Relaxed structures: CaNaAuGeS4

Biaxial strain was applied to CaNaAuGeS4 in the (010) plane. Positive strain is tensile. Indices refer to the conventional cell of the ordered crystal (C2). The atoms and the rest of the lattice relaxed, so that the only stress is the imposed one.

CaNaAuGeS4 (C2), relaxed in HSE06 (VASP):
{"group": "C2", "cell": {"a": 9.37, "b": 7.083, "c": 6.978, "beta": 124.51}, "sites": [["Au", "2a", 0, 0.6951, 0], ["Ca", "2b", 0, 0.0011, 0.5], ["Ge", "2b", 0, 0.5045, 0.5], ["Na", "2a", 0, 0.2708, 0], ["S", "4c", 0.1447, 0.6943, 0.8195], ["S", "4c", 0.1749, 0.3199, 0.476]]}

CaNaAuGeS4 (C2), relaxed in PBEsol (VASP):
{"group": "C2", "cell": {"a": 9.283, "b": 6.986, "c": 6.91, "beta": 125.31}, "sites": [["Au", "2a", 0, 0.698, 0], ["Ca", "2b", 0, 0.001, 0.5], ["Ge", "2b", 0, 0.5038, 0.5], ["Na", "2a", 0, 0.2713, 0], ["S", "4c", 0.1504, 0.6956, 0.8285], ["S", "4c", 0.1821, 0.3173, 0.4843]]}

CaNaAuGeS4 (C2), -1.5% biaxial strain in the (010) plane, relaxed in HSE06 (VASP):
{"group": "C2", "cell": {"a": 9.23, "b": 7.155, "c": 6.874, "beta": 124.52}, "sites": [["Au", "2a", 0, 0.6943, 0], ["Ca", "2b", 0, 0.9999, 0.5], ["Ge", "2b", 0, 0.5041, 0.5], ["Na", "2a", 0, 0.2764, 0], ["S", "4c", 0.1491, 0.692, 0.822], ["S", "4c", 0.1779, 0.3207, 0.4784]]}

CaNaAuGeS4 (C2), -1.5% biaxial strain in the (010) plane, relaxed in PBEsol (VASP):
{"group": "C2", "cell": {"a": 9.144, "b": 7.072, "c": 6.806, "beta": 125.31}, "sites": [["Au", "2a", 0, 0.6972, 0], ["Ca", "2b", 0, 0.9993, 0.5], ["Ge", "2b", 0, 0.5028, 0.5], ["Na", "2a", 0, 0.28, 0], ["S", "4c", 0.1547, 0.6926, 0.8307], ["S", "4c", 0.1852, 0.3177, 0.487]]}

CaNaAuGeS4 (C2), -1.5% biaxial strain in the (010) plane, relaxed in r2SCAN (VASP):
{"group": "C2", "cell": {"a": 9.202, "b": 7.153, "c": 6.864, "beta": 125.25}, "sites": [["Au", "2a", 0, 0.6928, 0], ["Ca", "2b", 0, 0.9999, 0.5], ["Ge", "2b", 0, 0.5036, 0.5], ["Na", "2a", 0, 0.2804, 0], ["S", "4c", 0.1533, 0.6907, 0.8285], ["S", "4c", 0.1805, 0.3209, 0.4811]]}

CaNaAuGeS4 (C2), -3% biaxial strain in the (010) plane, relaxed in HSE06 (VASP):
{"group": "C2", "cell": {"a": 9.09, "b": 7.245, "c": 6.769, "beta": 124.52}, "sites": [["Au", "2a", 0, 0.6932, 0], ["Ca", "2b", 0, 0.9983, 0.5], ["Ge", "2b", 0, 0.5036, 0.5], ["Na", "2a", 0, 0.284, 0], ["S", "4c", 0.1536, 0.6889, 0.8246], ["S", "4c", 0.1812, 0.3216, 0.4814]]}

CaNaAuGeS4 (C2), -3% biaxial strain in the (010) plane, relaxed in PBEsol (VASP):
{"group": "C2", "cell": {"a": 9.004, "b": 7.171, "c": 6.702, "beta": 125.31}, "sites": [["Au", "2a", 0, 0.6966, 0], ["Ca", "2b", 0, 0.9976, 0.5], ["Ge", "2b", 0, 0.5016, 0.5], ["Na", "2a", 0, 0.2907, 0], ["S", "4c", 0.1595, 0.6888, 0.8331], ["S", "4c", 0.1884, 0.3179, 0.4903]]}

CaNaAuGeS4 (C2), -3% biaxial strain in the (010) plane, relaxed in r2SCAN (VASP):
{"group": "C2", "cell": {"a": 9.062, "b": 7.252, "c": 6.76, "beta": 125.25}, "sites": [["Au", "2a", 0, 0.6914, 0], ["Ca", "2b", 0, 0.9986, 0.5], ["Ge", "2b", 0, 0.5029, 0.5], ["Na", "2a", 0, 0.2886, 0], ["S", "4c", 0.1578, 0.6873, 0.8311], ["S", "4c", 0.1838, 0.3219, 0.4842]]}

CaNaAuGeS4 (C2), -4.5% biaxial strain in the (010) plane, relaxed in HSE06 (VASP):
{"group": "C2", "cell": {"a": 8.949, "b": 7.359, "c": 6.665, "beta": 124.52}, "sites": [["Au", "2a", 0, 0.6919, 0], ["Ca", "2b", 0, 0.9965, 0.5], ["Ge", "2b", 0, 0.5028, 0.5], ["Na", "2a", 0, 0.2937, 0], ["S", "4c", 0.1586, 0.6847, 0.8276], ["S", "4c", 0.1848, 0.3228, 0.4851]]}

CaNaAuGeS4 (C2), -4.5% biaxial strain in the (010) plane, relaxed in PBEsol (VASP):
{"group": "C2", "cell": {"a": 8.865, "b": 7.295, "c": 6.599, "beta": 125.31}, "sites": [["Au", "2a", 0, 0.6962, 0], ["Ca", "2b", 0, 0.9953, 0.5], ["Ge", "2b", 0, 0.5003, 0.5], ["Na", "2a", 0, 0.3032, 0], ["S", "4c", 0.1649, 0.684, 0.8363], ["S", "4c", 0.1919, 0.3185, 0.4942]]}

CaNaAuGeS4 (C2), -4.5% biaxial strain in the (010) plane, relaxed in r2SCAN (VASP):
{"group": "C2", "cell": {"a": 8.922, "b": 7.375, "c": 6.655, "beta": 125.25}, "sites": [["Au", "2a", 0, 0.6904, 0], ["Ca", "2b", 0, 0.9968, 0.5], ["Ge", "2b", 0, 0.5018, 0.5], ["Na", "2a", 0, 0.3002, 0], ["S", "4c", 0.1631, 0.6825, 0.8343], ["S", "4c", 0.1874, 0.3229, 0.4881]]}

CaNaAuGeS4 (C2), -4.5% biaxial strain in the (010) plane, other dimensions held, relaxed in HSE06 (VASP):
{"group": "C2", "cell": {"a": 8.949, "b": 7.082, "c": 6.665, "beta": 124.52}, "sites": [["Au", "2a", 0, 0.6992, 0], ["Ca", "2b", 0, 0.9971, 0.5], ["Ge", "2b", 0, 0.5031, 0.5], ["Na", "2a", 0, 0.2885, 0], ["S", "4c", 0.1603, 0.6873, 0.831], ["S", "4c", 0.1847, 0.3187, 0.4833]]}

CaNaAuGeS4 (C2), -4.5% biaxial strain in the (010) plane, other dimensions held, relaxed in PBEsol (VASP):
{"group": "C2", "cell": {"a": 8.865, "b": 6.986, "c": 6.599, "beta": 125.31}, "sites": [["Au", "2a", 0, 0.7057, 0], ["Ca", "2b", 0, 0.9951, 0.5], ["Ge", "2b", 0, 0.5004, 0.5], ["Na", "2a", 0, 0.2987, 0], ["S", "4c", 0.167, 0.686, 0.8406], ["S", "4c", 0.1915, 0.314, 0.4912]]}

CaNaAuGeS4 (C2), -4.5% biaxial strain in the (010) plane, other dimensions held, relaxed in r2SCAN (VASP):
{"group": "C2", "cell": {"a": 8.922, "b": 7.07, "c": 6.655, "beta": 125.25}, "sites": [["Au", "2a", 0, 0.6995, 0], ["Ca", "2b", 0, 0.9963, 0.5], ["Ge", "2b", 0, 0.5018, 0.5], ["Na", "2a", 0, 0.2972, 0], ["S", "4c", 0.1651, 0.6847, 0.8382], ["S", "4c", 0.1868, 0.3179, 0.4855]]}
